Relaxed structures: Im-3m Fe(100) on Cmcm Sr3Sn2O7(100)

4 cells of Fe(100) on 1 of Sr3Sn2O7(100), with [010] along [001]; the film is strained by +1.4% and +0.0% in the plane and −0.8% along its normal. The learned potential PET-MAD placed the film on the substrate, for up to three pairs of terminations. DFT then relaxed up to 6 Å on each side of the interface, with the rest of the substrate held and the rest of the film rigid, and the same atoms of each slab alone.

The interface (Fe36O28Sn8Sr12), relaxed in r2SCAN+rVV10:
84
Lattice="5.7091 0 0 0 5.7909 0 0 0 44.8" pbc="T T F"
O 1.438 1.78 6.532
O 4.27 4.007 6.532
Sr 4.271 1.554 6.752
Sr 1.43 4.234 6.754
O 5.701 0.005 8.276
O 2.845 5.782 8.29
Sn 1.426 1.437 8.53
Sn 4.282 4.35 8.531
O 0.005 2.9 8.841
O 2.86 2.887 8.848
O 4.282 4.738 10.55
O 1.421 1.052 10.55
Sr 4.281 1.466 10.561
Sr 1.431 4.325 10.559
O 0 2.896 12.271
O 2.854 2.896 12.271
Sn 1.427 1.442 12.566
Sn 4.282 4.349 12.566
O 0 0 12.809
O 2.854 0 12.809
Sr 4.282 1.51 14.382
Sr 1.427 4.281 14.382
O 1.427 1.758 14.593
O 4.282 4.033 14.593
O 4.282 1.137 16.765
O 1.427 4.654 16.765
Sr 1.427 1.386 16.976
Sr 4.282 4.405 16.976
O 0 2.896 18.549
O 2.854 2.896 18.549
Sn 4.282 1.453 18.791
Sn 1.427 4.338 18.791
O 0 0 19.087
O 2.854 0 19.087
Sr 1.387 1.437 20.798
O 4.327 1.816 20.814
O 1.466 3.973 20.815
Sr 4.243 4.352 20.8
O 2.729 0.15 22.584
O 5.585 5.64 22.592
Sn 4.314 1.46 22.837
Sn 1.461 4.329 22.837
O 0.189 2.732 23.049
O 3.044 3.06 23.042
Sr 1.57 1.369 24.62
Sr 4.431 4.407 24.625
O 4.229 1.17 24.89
O 1.38 4.618 24.889
Fe 4.245 1.412 26.894
Fe 1.392 4.387 26.897
Fe 1.334 1.463 27.384
Fe 4.188 4.351 27.395
Fe 2.792 0.019 28.582
Fe 2.797 2.889 28.559
Fe 5.647 2.911 28.56
Fe 5.655 5.788 28.579
Fe 1.37 1.456 30.002
Fe 4.23 1.454 29.985
Fe 1.375 4.343 29.984
Fe 4.224 4.345 30.001
Fe 2.802 0.005 31.408
Fe 5.657 0.002 31.408
Fe 2.802 2.898 31.408
Fe 5.656 2.9 31.408
Fe 1.376 1.45 32.822
Fe 4.231 1.45 32.822
Fe 1.376 4.346 32.822
Fe 4.231 4.346 32.822
Fe 2.803 0.003 34.238
Fe 5.658 0.003 34.238
Fe 2.803 2.898 34.238
Fe 5.658 2.898 34.238
Fe 1.376 1.45 35.655
Fe 4.231 1.45 35.655
Fe 1.376 4.346 35.655
Fe 4.231 4.346 35.655
Fe 2.803 0.003 37.071
Fe 5.658 0.003 37.071
Fe 2.803 2.898 37.071
Fe 5.658 2.898 37.071
Fe 1.376 1.45 38.488
Fe 4.231 1.45 38.488
Fe 1.376 4.346 38.488
Fe 4.231 4.346 38.488

The strained slab of Im-3m Fe(100) alone (Fe36), relaxed in r2SCAN+rVV10:
36
Lattice="5.7091 0 0 0 5.7909 0 0 0 25.6" pbc="T T F"
Fe 0.966 1.871 7.183
Fe 3.821 1.871 7.183
Fe 0.966 4.767 7.183
Fe 3.821 4.767 7.183
Fe 2.393 0.423 8.524
Fe 5.248 0.423 8.524
Fe 2.393 3.319 8.524
Fe 5.248 3.319 8.524
Fe 0.966 1.871 9.966
Fe 3.821 1.871 9.966
Fe 0.966 4.767 9.966
Fe 3.821 4.767 9.966
Fe 2.393 0.423 11.384
Fe 5.248 0.423 11.384
Fe 2.393 3.319 11.384
Fe 5.248 3.319 11.384
Fe 0.966 1.871 12.8
Fe 3.821 1.871 12.8
Fe 0.966 4.767 12.8
Fe 3.821 4.767 12.8
Fe 2.393 0.424 14.216
Fe 5.248 0.424 14.216
Fe 2.393 3.319 14.216
Fe 5.248 3.319 14.216
Fe 0.966 1.871 15.633
Fe 3.821 1.871 15.633
Fe 0.966 4.767 15.633
Fe 3.821 4.767 15.633
Fe 2.393 0.424 17.049
Fe 5.248 0.424 17.049
Fe 2.393 3.319 17.049
Fe 5.248 3.319 17.049
Fe 0.966 1.871 18.466
Fe 3.821 1.871 18.466
Fe 0.966 4.767 18.466
Fe 3.821 4.767 18.466
